Relaxed structures from a DFT study of S on N's site next to interstitial H in GaN (P63mc)

They can include metastable forms, forms that only their symmetry keeps from distorting, and reference structures, such as a clean host or a free molecule. Many lattices were held, and may come from another functional. Learned potentials proposed many of the starting structures, and made any amorphous part.

A supercell with the defect (36 Ga, 1 H, 35 N and 1 S atoms), relaxed in r2SCAN:
73
Lattice="-7.9599 2.7574 5.1846 7.9599 -2.7574 5.1846 4.7759 8.2721 5.1846" pbc="T T T"
N 0.006 1.839 1.944
Ga -1.562 0.913 2.608
Ga 1.596 0.924 2.568
N 1.571 1.001 4.484
N 4.851 0.96 4.492
N -3.189 3.695 4.542
N 0.011 3.668 4.541
N 6.371 -1.813 4.551
N -1.614 0.957 4.563
N 3.177 3.656 4.559
Ga 4.762 4.566 5.144
Ga 3.149 7.378 5.144
Ga 4.768 -0.874 5.208
Ga 0.004 1.838 5.185
Ga 3.219 1.797 5.21
Ga 6.397 1.844 5.178
Ga -3.202 1.876 5.183
Ga -1.568 4.557 5.177
Ga 1.599 4.575 5.198
H 3.283 0.053 5.93
N -3.18 1.848 7.125
N 0.006 1.841 7.138
N 6.371 1.832 7.133
N -4.767 4.592 7.124
N -1.567 4.599 7.119
N 4.784 4.573 7.095
N 7.948 4.582 7.13
N -0.002 7.363 7.134
N 3.166 7.366 7.098
N 6.404 7.369 7.069
N 4.831 -0.942 7.185
N 3.19 1.9 7.187
N 1.597 4.612 7.151
Ga 4.791 6.44 7.484
Ga 1.603 0.943 7.793
Ga 4.771 0.918 7.772
Ga 7.959 0.911 7.778
Ga -1.594 0.954 7.801
Ga -3.163 3.69 7.758
Ga 0.013 3.679 7.78
Ga 3.188 3.709 7.795
Ga 6.363 3.665 7.771
Ga 9.519 3.661 7.807
Ga -4.8 6.405 7.81
Ga -1.568 6.422 7.789
Ga 1.59 6.448 7.77
Ga 7.97 6.426 7.754
Ga 0.025 9.196 7.794
N 1.581 0.931 9.732
N 6.381 3.627 9.726
N 9.542 3.648 9.741
N 0.026 3.684 9.73
N 3.167 3.662 9.748
N -1.591 6.436 9.725
N 1.551 6.442 9.73
N 8.033 6.361 9.67
S 4.846 6.476 9.743
N -3.205 9.186 9.745
N 0.011 9.188 9.736
Ga -1.585 10.119 10.306
Ga -0.005 1.848 10.371
Ga 3.166 1.82 10.366
Ga 1.595 4.603 10.386
Ga 7.958 4.58 10.365
Ga -0.038 7.358 10.374
Ga 4.783 4.358 10.474
Ga 2.976 7.477 10.474
Ga 6.757 7.57 10.523
N 1.592 4.592 12.332
N 4.768 4.559 12.378
N 6.344 7.342 12.426
N 3.142 7.366 12.381
Ga 4.754 6.425 12.969

A supercell with the defect (36 Ga, 1 H, 35 N and 1 S atoms), relaxed in HSE06:
73
Lattice="-7.9599 2.7574 5.1846 7.9599 -2.7574 5.1846 4.7759 8.2721 5.1846" pbc="T T T"
N 0.006 1.838 1.945
Ga -1.563 0.913 2.607
Ga 1.596 0.924 2.569
N 1.573 1 4.486
N 4.849 0.959 4.494
N -3.189 3.694 4.543
N 0.01 3.668 4.542
N 6.374 -1.815 4.55
N -1.614 0.956 4.564
N 3.177 3.66 4.558
Ga 4.762 4.565 5.142
Ga 3.149 7.377 5.142
Ga 4.771 -0.876 5.206
Ga 0.005 1.837 5.185
Ga 3.218 1.801 5.209
Ga 6.396 1.843 5.177
Ga -3.202 1.876 5.182
Ga -1.568 4.556 5.177
Ga 1.598 4.577 5.197
H 3.284 0.055 5.951
N -3.18 1.848 7.126
N 0.006 1.841 7.139
N 6.371 1.832 7.133
N -4.767 4.592 7.124
N -1.568 4.598 7.121
N 4.784 4.574 7.095
N 7.947 4.583 7.13
N -0.002 7.362 7.135
N 3.167 7.365 7.097
N 6.402 7.369 7.068
N 4.831 -0.943 7.185
N 3.19 1.901 7.187
N 1.597 4.612 7.151
Ga 4.791 6.44 7.477
Ga 1.604 0.942 7.792
Ga 4.77 0.918 7.77
Ga 7.958 0.911 7.777
Ga -1.594 0.954 7.8
Ga -3.164 3.689 7.759
Ga 0.013 3.679 7.78
Ga 3.189 3.708 7.794
Ga 6.362 3.665 7.77
Ga 9.519 3.662 7.806
Ga -4.799 6.406 7.808
Ga -1.569 6.422 7.788
Ga 1.59 6.447 7.769
Ga 7.969 6.426 7.754
Ga 0.024 9.196 7.793
N 1.582 0.931 9.732
N 6.38 3.627 9.727
N 9.542 3.65 9.74
N 0.026 3.684 9.73
N 3.168 3.662 9.749
N -1.591 6.436 9.725
N 1.551 6.443 9.731
N 8.033 6.363 9.672
S 4.845 6.475 9.742
N -3.204 9.186 9.745
N 0.011 9.188 9.736
Ga -1.584 10.12 10.305
Ga -0.004 1.847 10.371
Ga 3.166 1.819 10.365
Ga 1.595 4.603 10.386
Ga 7.958 4.582 10.364
Ga -0.039 7.358 10.372
Ga 4.783 4.355 10.473
Ga 2.974 7.478 10.474
Ga 6.762 7.573 10.524
N 1.592 4.593 12.332
N 4.768 4.558 12.377
N 6.344 7.341 12.427
N 3.142 7.366 12.379
Ga 4.754 6.425 12.966

A supercell with the defect (36 Ga, 1 H, 35 N and 1 S atoms), relaxed in PBEsol:
73
Lattice="-7.9599 2.7574 5.1846 7.9599 -2.7574 5.1846 4.7759 8.2721 5.1846" pbc="T T T"
N 0.006 1.839 1.943
Ga -1.561 0.912 2.609
Ga 1.596 0.924 2.568
N 6.375 -1.815 4.549
N 1.573 1.002 4.484
N 4.848 0.957 4.494
N -3.189 3.694 4.541
N 0.01 3.668 4.541
N -1.614 0.957 4.563
N 3.177 3.66 4.557
Ga 4.762 4.567 5.144
Ga 3.149 7.376 5.144
Ga 4.774 -0.878 5.206
Ga 0.004 1.837 5.186
Ga 3.218 1.803 5.209
Ga 6.396 1.843 5.178
Ga -3.202 1.875 5.182
Ga -1.569 4.556 5.178
Ga 1.598 4.576 5.198
H 3.289 0.057 5.965
N -3.18 1.848 7.125
N 0.006 1.841 7.138
N 6.37 1.832 7.132
N -4.767 4.592 7.124
N -1.568 4.598 7.119
N 4.784 4.573 7.095
N 7.947 4.582 7.129
N -0.003 7.363 7.133
N 3.166 7.365 7.097
N 6.404 7.369 7.068
N 4.833 -0.944 7.184
N 3.189 1.902 7.186
N 1.596 4.613 7.15
Ga 4.791 6.44 7.484
Ga 1.605 0.942 7.792
Ga 4.77 0.918 7.769
Ga 7.958 0.911 7.778
Ga -1.594 0.953 7.8
Ga -3.164 3.69 7.759
Ga 0.013 3.679 7.78
Ga 3.188 3.711 7.796
Ga 6.362 3.665 7.771
Ga 9.518 3.662 7.806
Ga -4.8 6.406 7.809
Ga -1.569 6.422 7.789
Ga 1.589 6.448 7.769
Ga 7.969 6.426 7.754
Ga 0.025 9.197 7.792
N 1.582 0.931 9.731
N 6.381 3.627 9.725
N 9.542 3.649 9.741
N 0.026 3.684 9.729
N 3.166 3.662 9.748
N -1.592 6.436 9.724
N 1.55 6.441 9.729
N 8.035 6.362 9.671
S 4.85 6.479 9.744
N -3.205 9.186 9.743
N 0.011 9.187 9.735
Ga -1.585 10.119 10.305
Ga -0.003 1.847 10.371
Ga 3.166 1.819 10.366
Ga 1.594 4.603 10.387
Ga 7.957 4.581 10.365
Ga -0.039 7.358 10.373
Ga 4.782 4.358 10.473
Ga 2.975 7.475 10.473
Ga 6.763 7.573 10.525
N 1.591 4.593 12.332
N 4.768 4.558 12.377
N 6.342 7.341 12.427
N 3.141 7.365 12.38
Ga 4.753 6.424 12.966

A supercell with the defect (36 Ga, 1 H, 35 N and 1 S atoms), relaxed in RPBE:
73
Lattice="-7.9599 2.7574 5.1846 7.9599 -2.7574 5.1846 4.7759 8.2721 5.1846" pbc="T T T"
N 0.008 1.838 1.943
Ga -1.557 0.91 2.611
Ga 1.598 0.922 2.567
N 6.374 -1.815 4.55
N 1.572 1 4.483
N 4.849 0.958 4.492
N -3.19 3.696 4.539
N 0.011 3.667 4.541
N -1.612 0.957 4.564
N 3.176 3.658 4.559
Ga 4.761 4.566 5.144
Ga 3.148 7.377 5.144
Ga 4.774 -0.877 5.207
Ga 0.005 1.836 5.187
Ga 3.219 1.802 5.21
Ga 6.397 1.843 5.179
Ga -3.202 1.877 5.181
Ga -1.569 4.556 5.176
Ga 1.597 4.575 5.199
H 3.285 0.055 5.964
N -3.18 1.848 7.124
N 0.007 1.84 7.138
N 6.37 1.831 7.133
N -4.766 4.592 7.122
N -1.567 4.598 7.119
N 4.785 4.572 7.096
N 7.947 4.582 7.129
N -0.004 7.365 7.133
N 3.166 7.365 7.099
N 6.406 7.37 7.067
N 4.837 -0.946 7.185
N 3.189 1.907 7.187
N 1.595 4.614 7.151
Ga 4.793 6.44 7.483
Ga 1.606 0.942 7.789
Ga 4.768 0.917 7.767
Ga 7.958 0.91 7.777
Ga -1.594 0.953 7.8
Ga -3.164 3.69 7.757
Ga 0.013 3.679 7.781
Ga 3.188 3.715 7.797
Ga 6.362 3.665 7.771
Ga 9.517 3.661 7.808
Ga -4.801 6.405 7.809
Ga -1.568 6.422 7.788
Ga 1.589 6.449 7.769
Ga 7.969 6.426 7.753
Ga 0.025 9.199 7.79
N 1.581 0.931 9.73
N 6.381 3.628 9.725
N 9.541 3.648 9.743
N 0.027 3.684 9.73
N 3.165 3.665 9.748
N -1.592 6.436 9.725
N 1.551 6.44 9.728
N 8.034 6.361 9.669
S 4.851 6.479 9.744
N -3.206 9.186 9.745
N 0.012 9.187 9.734
Ga -1.586 10.119 10.302
Ga -0.004 1.847 10.371
Ga 3.166 1.82 10.364
Ga 1.595 4.605 10.388
Ga 7.956 4.581 10.366
Ga -0.038 7.358 10.372
Ga 4.783 4.359 10.473
Ga 2.976 7.474 10.474
Ga 6.759 7.57 10.523
N 1.591 4.593 12.332
N 4.767 4.559 12.379
N 6.339 7.339 12.428
N 3.141 7.365 12.382
Ga 4.75 6.423 12.966
